Relaxed structures: Fm-3m LiF(100) on P4/nmm PrOI(001)

2 cells of LiF(100) on 1 of PrOI(001), with [010] along [100]; the film is strained by +3.5% and +3.5% in the plane and −1.9% along its normal. The learned potential PET-MAD placed the film on the substrate, for up to three pairs of terminations. DFT then relaxed up to 6 Å on each side of the interface, with the rest of the substrate held and the rest of the film rigid, and the same atoms of each slab alone.

The interface (18 F, 4 I, 18 Li, 4 O and 4 Pr atoms), relaxed in r2SCAN+rVV10:
48
Lattice="4.1046 0 0 0 4.1046 0 0 0 48" pbc="T T F"
I 2.054 4.103 6.876
Pr 0.004 2.047 8.813
O 2.055 2.049 10.021
O 0.004 4.103 10.022
Pr 2.052 0 11.239
I 0 2.052 13.117
I 2.052 0 16.239
Pr 0 2.052 18.117
O 0 0 19.297
O 2.052 2.053 19.297
Pr 2.052 0 20.48
I 0 2.053 22.362
F 4.099 0.021 25.491
F 2.047 2.073 25.491
Li 4.099 2.072 25.546
Li 2.046 0.021 25.554
F 2.047 0.022 27.462
Li 4.098 0.019 27.451
Li 2.046 2.072 27.451
F 4.099 2.074 27.461
Li 2.045 0.021 29.409
F 4.099 0.022 29.405
F 2.046 2.074 29.405
Li 4.098 2.072 29.409
F 2.046 0.022 31.356
Li 4.098 0.022 31.356
Li 2.046 2.074 31.356
F 4.098 2.074 31.356
Li 2.046 0.022 33.301
F 4.098 0.022 33.301
F 2.046 2.074 33.301
Li 4.098 2.074 33.301
F 2.046 0.022 35.247
Li 4.098 0.022 35.247
Li 2.046 2.074 35.247
F 4.098 2.074 35.247
Li 2.046 0.022 37.192
F 4.098 0.022 37.192
F 2.046 2.074 37.192
Li 4.098 2.074 37.192
F 2.045 0.02 39.141
F 4.097 2.072 39.141
Li 0.005 0.028 39.152
Li 2.058 2.08 39.152
Li 2.049 0.022 41.053
F 4.1 0.021 41.131
F 2.048 2.074 41.131
Li 4.101 2.074 41.053

The strained slab of Fm-3m LiF(100) alone (18 F and 18 Li atoms), relaxed in r2SCAN+rVV10:
36
Lattice="4.1046 0 0 0 4.1046 0 0 0 28.8" pbc="T T F"
Li 2.043 0.02 6.644
F 4.1 0.023 6.585
F 2.046 2.075 6.585
Li 4.101 2.072 6.644
Li 4.095 0.019 8.547
Li 2.046 2.072 8.547
F 2.047 0.024 8.56
F 4.098 2.076 8.56
Li 2.043 0.022 10.508
F 4.098 0.023 10.507
F 2.046 2.076 10.507
Li 4.096 2.078 10.508
F 2.045 0.024 12.457
Li 4.097 0.024 12.457
Li 2.045 2.076 12.457
F 4.097 2.076 12.457
Li 2.045 0.024 14.403
F 4.097 0.024 14.403
F 2.045 2.076 14.403
Li 4.097 2.076 14.403
F 2.045 0.024 16.348
Li 4.097 0.024 16.348
Li 2.045 2.076 16.348
F 4.097 2.076 16.348
Li 2.045 0.024 18.294
F 4.097 0.024 18.294
F 2.045 2.076 18.294
Li 4.097 2.076 18.294
F 2.044 0.022 20.242
F 4.096 2.075 20.242
Li 0.004 0.03 20.253
Li 2.057 2.082 20.253
Li 2.048 0.024 22.154
F 4.099 0.024 22.232
F 2.047 2.076 22.232
Li 4.1 2.076 22.154
